Relaxed structures from a DFT study of Ti at the Σ17 (530)[001] symmetric tilt grain boundary in bcc Mo

They can include metastable forms and reference structures, such as a clean host or a free molecule. Learned potentials proposed many of the starting structures, and made any amorphous part.

A slab (Mo143Ti), relaxed in r2SCAN with the first 24 atoms held:
144
Lattice="9.4523 0 0 4.7262 9.186 0 0 0 38.2" pbc="T T F"
Mo 6.023 6.921 17.161
Mo 9.173 6.921 17.161
Mo 12.324 6.921 17.161
Mo 4.504 4.785 17.497
Mo 7.655 4.785 17.497
Mo 10.805 4.785 17.497
Mo 2.467 2.535 18.453
Mo 5.617 2.535 18.453
Mo 8.768 2.535 18.453
Mo 0.922 0.34 18.576
Mo 4.073 0.34 18.576
Mo 7.224 0.34 18.576
Mo 3.309 4.919 19.626
Mo 6.46 4.919 19.626
Mo 9.611 4.919 19.626
Mo 4.865 7.111 19.786
Mo 8.016 7.111 19.786
Mo 11.166 7.111 19.786
Mo 2.136 0.156 20.697
Mo 5.287 0.156 20.697
Mo 8.438 0.156 20.697
Mo 3.657 2.296 21.05
Mo 6.808 2.296 21.05
Mo 9.958 2.296 21.05
Mo 4.354 4.059 6.492
Mo 7.505 4.059 6.492
Mo 10.656 4.059 6.492
Mo 2.774 2.102 6.912
Mo 5.924 2.102 6.912
Mo 9.075 2.102 6.912
Mo 5.923 9.108 7.471
Mo 9.073 9.108 7.471
Mo 12.224 9.108 7.471
Mo 4.346 6.98 7.934
Mo 7.496 6.98 7.934
Mo 10.647 6.98 7.934
Mo 2.773 4.779 8.415
Mo 5.923 4.779 8.415
Mo 9.074 4.779 8.415
Mo 4.349 2.587 9.036
Mo 7.5 2.587 9.036
Mo 10.651 2.587 9.036
Mo 2.77 0.434 9.54
Mo 5.921 0.434 9.54
Mo 9.072 0.434 9.54
Mo 5.922 7.448 10.055
Mo 9.073 7.448 10.055
Mo 12.224 7.448 10.055
Mo 4.351 5.303 10.603
Mo 7.501 5.303 10.603
Mo 10.652 5.302 10.603
Mo 2.771 3.145 11.171
Mo 5.922 3.145 11.171
Mo 9.073 3.145 11.171
Mo 1.195 0.975 11.714
Mo 4.346 0.975 11.714
Mo 7.497 0.975 11.714
Mo 4.346 8.01 12.229
Mo 7.497 8.01 12.23
Mo 10.648 8.01 12.229
Mo 5.926 5.857 12.776
Mo 9.077 5.857 12.776
Mo 12.227 5.857 12.776
Mo 4.348 3.686 13.319
Mo 7.499 3.686 13.319
Mo 10.65 3.686 13.319
Mo 2.766 1.53 13.872
Mo 5.916 1.529 13.872
Mo 9.067 1.53 13.872
Mo 5.919 8.549 14.402
Mo 9.069 8.549 14.402
Mo 12.22 8.549 14.402
Mo 4.373 6.406 14.928
Mo 7.523 6.406 14.927
Mo 10.674 6.407 14.927
Mo 2.802 4.209 15.452
Mo 5.952 4.208 15.452
Mo 9.103 4.208 15.452
Mo 1.131 2.083 16.062
Mo 4.282 2.083 16.062
Mo 7.433 2.083 16.062
Mo 7.426 9.075 16.515
Mo 10.577 9.075 16.516
Mo 13.727 9.075 16.515
Mo 5.073 4.44 21.679
Mo 8.224 4.441 21.68
Mo 11.375 4.442 21.68
Mo 3.502 6.64 22.149
Mo 6.654 6.641 22.149
Mo 9.804 6.64 22.145
Mo 5.164 8.765 22.742
Mo 8.314 8.766 22.746
Mo 11.466 8.767 22.746
Mo 2.011 1.773 23.276
Mo 5.161 1.774 23.279
Mo 8.313 1.774 23.277
Mo 3.561 3.918 23.799
Mo 6.712 3.918 23.798
Mo 9.862 3.92 23.798
Mo 5.133 6.084 24.329
Mo 8.284 6.083 24.33
Mo 11.434 6.083 24.33
Mo 6.716 8.242 24.89
Mo 9.866 8.238 24.884
Mo 13.015 8.242 24.89
Mo 3.566 1.226 25.427
Mo 6.716 1.226 25.427
Mo 9.868 1.228 25.423
Mo 1.987 3.375 25.974
Mo 5.137 3.38 25.973
Mo 8.287 3.375 25.975
Mo 3.562 5.53 26.487
Mo 6.711 5.53 26.486
Mo 9.862 5.534 26.496
Mo 5.136 7.699 27.031
Mo 8.289 7.696 27.03
Mo 11.437 7.696 27.03
Mo 1.989 0.667 27.609
Mo 5.141 0.669 27.587
Mo 8.291 0.666 27.61
Mo 3.559 2.826 28.146
Mo 6.714 2.828 28.147
Mo 9.864 2.817 28.15
Mo 5.135 4.995 28.662
Mo 8.289 4.988 28.656
Mo 11.435 4.989 28.656
Mo 6.716 7.137 29.166
Mo 13.016 7.138 29.166
Mo 9.866 7.167 29.203
Mo 0.412 0.15 29.791
Mo 3.558 0.15 29.763
Mo 6.718 0.152 29.764
Mo 5.138 2.319 30.247
Mo 1.978 2.365 30.272
Mo 8.293 2.364 30.275
Mo 3.561 4.494 30.733
Mo 6.715 4.496 30.732
Mo 9.864 4.451 30.742
Mo 8.279 6.628 31.277
Mo 11.451 6.63 31.273
Mo 5.138 6.668 31.295
Mo 6.749 8.584 31.712
Mo 12.994 8.595 31.708
Ti 9.866 8.745 31.781

A slab (Mo143Ti), relaxed in r2SCAN with the first 24 atoms held:
144
Lattice="9.4523 0 0 4.7262 9.186 0 0 0 38.2" pbc="T T F"
Mo 6.023 6.921 17.161
Mo 9.173 6.921 17.161
Mo 12.324 6.921 17.161
Mo 4.504 4.785 17.497
Mo 7.655 4.785 17.497
Mo 10.805 4.785 17.497
Mo 2.467 2.535 18.453
Mo 5.617 2.535 18.453
Mo 8.768 2.535 18.453
Mo 0.922 0.34 18.576
Mo 4.073 0.34 18.576
Mo 7.224 0.34 18.576
Mo 3.309 4.919 19.626
Mo 6.46 4.919 19.626
Mo 9.611 4.919 19.626
Mo 4.865 7.111 19.786
Mo 8.016 7.111 19.786
Mo 11.166 7.111 19.786
Mo 2.136 0.156 20.697
Mo 5.287 0.156 20.697
Mo 8.438 0.156 20.697
Mo 3.657 2.296 21.05
Mo 6.808 2.296 21.05
Mo 9.958 2.296 21.05
Mo 4.354 4.058 6.493
Mo 7.505 4.058 6.493
Mo 10.655 4.058 6.493
Mo 2.773 2.1 6.913
Mo 5.924 2.1 6.912
Mo 9.075 2.1 6.912
Mo 5.922 9.107 7.471
Mo 9.073 9.107 7.471
Mo 12.224 9.107 7.471
Mo 4.345 6.979 7.935
Mo 7.496 6.979 7.935
Mo 10.647 6.979 7.935
Mo 2.773 4.778 8.416
Mo 5.923 4.778 8.416
Mo 9.074 4.778 8.416
Mo 4.349 2.586 9.037
Mo 7.5 2.586 9.037
Mo 10.65 2.586 9.037
Mo 2.77 0.433 9.54
Mo 5.921 0.433 9.54
Mo 9.072 0.433 9.54
Mo 5.922 7.447 10.055
Mo 9.073 7.447 10.055
Mo 12.224 7.447 10.055
Mo 4.35 5.301 10.603
Mo 7.501 5.301 10.603
Mo 10.652 5.301 10.603
Mo 2.771 3.144 11.171
Mo 5.922 3.144 11.171
Mo 9.072 3.144 11.171
Mo 1.195 0.974 11.714
Mo 4.346 0.974 11.714
Mo 7.497 0.974 11.714
Mo 4.346 8.009 12.23
Mo 7.497 8.009 12.23
Mo 10.648 8.009 12.23
Mo 5.926 5.856 12.777
Mo 9.077 5.856 12.777
Mo 12.227 5.856 12.777
Mo 4.348 3.685 13.319
Mo 7.499 3.685 13.319
Mo 10.65 3.685 13.319
Mo 2.766 1.529 13.872
Mo 5.916 1.529 13.872
Mo 9.067 1.529 13.872
Mo 5.919 8.548 14.402
Mo 9.069 8.548 14.402
Mo 12.22 8.548 14.403
Mo 4.373 6.406 14.927
Mo 7.524 6.406 14.927
Mo 10.674 6.406 14.927
Mo 2.802 4.208 15.452
Mo 5.952 4.208 15.453
Mo 9.103 4.208 15.452
Mo 1.131 2.083 16.062
Mo 4.282 2.083 16.062
Mo 7.432 2.083 16.062
Mo 7.426 9.075 16.516
Mo 10.577 9.074 16.516
Mo 13.727 9.075 16.515
Mo 5.073 4.443 21.68
Mo 8.224 4.441 21.679
Mo 11.375 4.442 21.68
Mo 3.502 6.641 22.149
Mo 9.803 6.64 22.145
Mo 6.654 6.642 22.15
Mo 5.165 8.767 22.743
Mo 8.316 8.768 22.749
Mo 11.466 8.768 22.749
Mo 2.012 1.772 23.277
Mo 5.162 1.776 23.277
Mo 8.312 1.772 23.278
Mo 3.562 3.918 23.799
Mo 6.712 3.918 23.798
Mo 9.863 3.917 23.799
Mo 5.134 6.086 24.334
Mo 8.286 6.083 24.329
Mo 11.434 6.083 24.329
Mo 6.717 8.239 24.894
Mo 9.866 8.238 24.882
Mo 13.015 8.24 24.893
Mo 3.567 1.232 25.43
Mo 6.717 1.233 25.43
Mo 9.868 1.224 25.429
Mo 1.986 3.378 25.97
Mo 5.138 3.382 25.975
Mo 8.289 3.378 25.97
Mo 3.561 5.529 26.487
Mo 6.711 5.528 26.487
Mo 9.863 5.532 26.496
Mo 5.138 7.7 27.035
Mo 8.286 7.704 27.023
Mo 11.443 7.703 27.021
Mo 1.988 0.674 27.6
Mo 5.141 0.665 27.596
Mo 8.294 0.674 27.599
Mo 3.56 2.829 28.154
Mo 6.718 2.829 28.154
Mo 9.864 2.813 28.151
Mo 5.136 4.992 28.666
Mo 8.28 4.98 28.656
Mo 11.444 4.98 28.656
Mo 6.724 7.142 29.161
Mo 13.009 7.142 29.161
Ti 9.866 7.15 29.161
Mo 0.413 0.146 29.79
Mo 6.717 0.15 29.782
Mo 3.56 0.152 29.784
Mo 1.984 2.344 30.27
Mo 5.135 2.349 30.27
Mo 8.29 2.342 30.269
Mo 3.564 4.487 30.74
Mo 6.709 4.485 30.736
Mo 9.864 4.498 30.723
Mo 5.136 6.655 31.288
Mo 8.275 6.653 31.293
Mo 11.451 6.651 31.294
Mo 6.724 8.606 31.714
Mo 9.868 8.615 31.688
Mo 13.011 8.607 31.713

A slab (Mo143Ti), relaxed in r2SCAN with the first 24 atoms held:
144
Lattice="9.4523 0 0 4.7262 9.186 0 0 0 38.2" pbc="T T F"
Mo 6.023 6.921 17.161
Mo 9.173 6.921 17.161
Mo 12.324 6.921 17.161
Mo 4.504 4.785 17.497
Mo 7.655 4.785 17.497
Mo 10.805 4.785 17.497
Mo 2.467 2.535 18.453
Mo 5.617 2.535 18.453
Mo 8.768 2.535 18.453
Mo 0.922 0.34 18.576
Mo 4.073 0.34 18.576
Mo 7.224 0.34 18.576
Mo 3.309 4.919 19.626
Mo 6.46 4.919 19.626
Mo 9.611 4.919 19.626
Mo 4.865 7.111 19.786
Mo 8.016 7.111 19.786
Mo 11.166 7.111 19.786
Mo 2.136 0.156 20.697
Mo 5.287 0.156 20.697
Mo 8.438 0.156 20.697
Mo 3.657 2.296 21.05
Mo 6.808 2.296 21.05
Mo 9.958 2.296 21.05
Mo 4.354 4.056 6.493
Mo 7.505 4.056 6.493
Mo 10.656 4.056 6.493
Mo 2.774 2.099 6.913
Mo 5.924 2.099 6.913
Mo 9.075 2.099 6.913
Mo 5.922 9.106 7.472
Mo 9.073 9.106 7.472
Mo 12.224 9.106 7.472
Mo 4.346 6.977 7.935
Mo 7.496 6.978 7.935
Mo 10.647 6.978 7.935
Mo 2.773 4.777 8.416
Mo 5.923 4.777 8.416
Mo 9.074 4.777 8.416
Mo 4.349 2.584 9.037
Mo 7.5 2.584 9.037
Mo 10.65 2.584 9.037
Mo 2.77 0.431 9.54
Mo 5.921 0.431 9.54
Mo 9.072 0.431 9.54
Mo 5.922 7.446 10.056
Mo 9.073 7.446 10.056
Mo 12.224 7.446 10.056
Mo 4.351 5.3 10.603
Mo 7.501 5.3 10.603
Mo 10.652 5.3 10.603
Mo 2.771 3.143 11.171
Mo 5.922 3.143 11.171
Mo 9.072 3.143 11.171
Mo 1.195 0.973 11.715
Mo 4.346 0.973 11.715
Mo 7.497 0.973 11.715
Mo 4.346 8.008 12.23
Mo 7.497 8.008 12.23
Mo 10.648 8.008 12.23
Mo 5.926 5.856 12.777
Mo 9.077 5.855 12.777
Mo 12.227 5.856 12.777
Mo 4.348 3.684 13.319
Mo 7.499 3.684 13.319
Mo 10.65 3.684 13.319
Mo 2.766 1.528 13.872
Mo 5.916 1.528 13.872
Mo 9.067 1.529 13.872
Mo 5.919 8.548 14.403
Mo 9.07 8.547 14.402
Mo 12.22 8.548 14.403
Mo 4.373 6.405 14.927
Mo 7.524 6.405 14.928
Mo 10.674 6.405 14.927
Mo 2.802 4.208 15.453
Mo 5.953 4.208 15.453
Mo 9.103 4.208 15.453
Mo 1.131 2.083 16.062
Mo 4.282 2.083 16.062
Mo 7.433 2.083 16.062
Mo 7.426 9.074 16.515
Mo 10.577 9.074 16.516
Mo 13.728 9.074 16.516
Mo 5.073 4.44 21.675
Mo 8.224 4.441 21.68
Mo 11.375 4.442 21.68
Mo 3.503 6.639 22.147
Mo 6.653 6.639 22.148
Mo 9.804 6.639 22.151
Mo 5.165 8.768 22.744
Mo 8.316 8.766 22.745
Mo 11.466 8.766 22.745
Mo 2.013 1.774 23.276
Mo 5.163 1.774 23.275
Mo 8.314 1.773 23.277
Mo 3.562 3.92 23.803
Mo 6.714 3.919 23.804
Mo 9.864 3.916 23.799
Mo 5.136 6.084 24.324
Mo 8.287 6.083 24.332
Mo 11.435 6.084 24.333
Mo 6.717 8.236 24.885
Mo 9.868 8.24 24.886
Mo 13.017 8.235 24.885
Mo 3.568 1.226 25.424
Mo 6.719 1.226 25.424
Mo 9.87 1.227 25.429
Mo 1.987 3.378 25.971
Mo 5.14 3.381 25.972
Mo 8.292 3.379 25.972
Mo 3.561 5.527 26.498
Mo 6.714 5.527 26.497
Mo 9.864 5.525 26.484
Mo 5.14 7.699 27.029
Mo 8.291 7.704 27.031
Mo 11.442 7.705 27.033
Mo 1.993 0.671 27.587
Mo 5.143 0.672 27.598
Mo 8.293 0.67 27.584
Mo 3.564 2.82 28.144
Mo 6.717 2.819 28.143
Mo 9.867 2.834 28.173
Mo 5.139 4.992 28.661
Mo 8.287 4.991 28.66
Mo 11.444 4.992 28.659
Mo 6.716 7.147 29.164
Mo 9.87 7.118 29.173
Mo 13.023 7.147 29.163
Mo 0.416 0.144 29.78
Mo 3.572 0.157 29.776
Mo 6.71 0.159 29.778
Mo 2.022 2.313 30.248
Mo 8.258 2.309 30.249
Mo 5.139 2.36 30.267
Mo 3.543 4.484 30.731
Mo 6.738 4.482 30.73
Ti 9.866 4.456 30.842
Mo 5.14 6.65 31.285
Mo 8.268 6.682 31.284
Mo 11.463 6.683 31.285
Mo 6.709 8.621 31.709
Mo 9.872 8.631 31.703
Mo 13.034 8.626 31.707
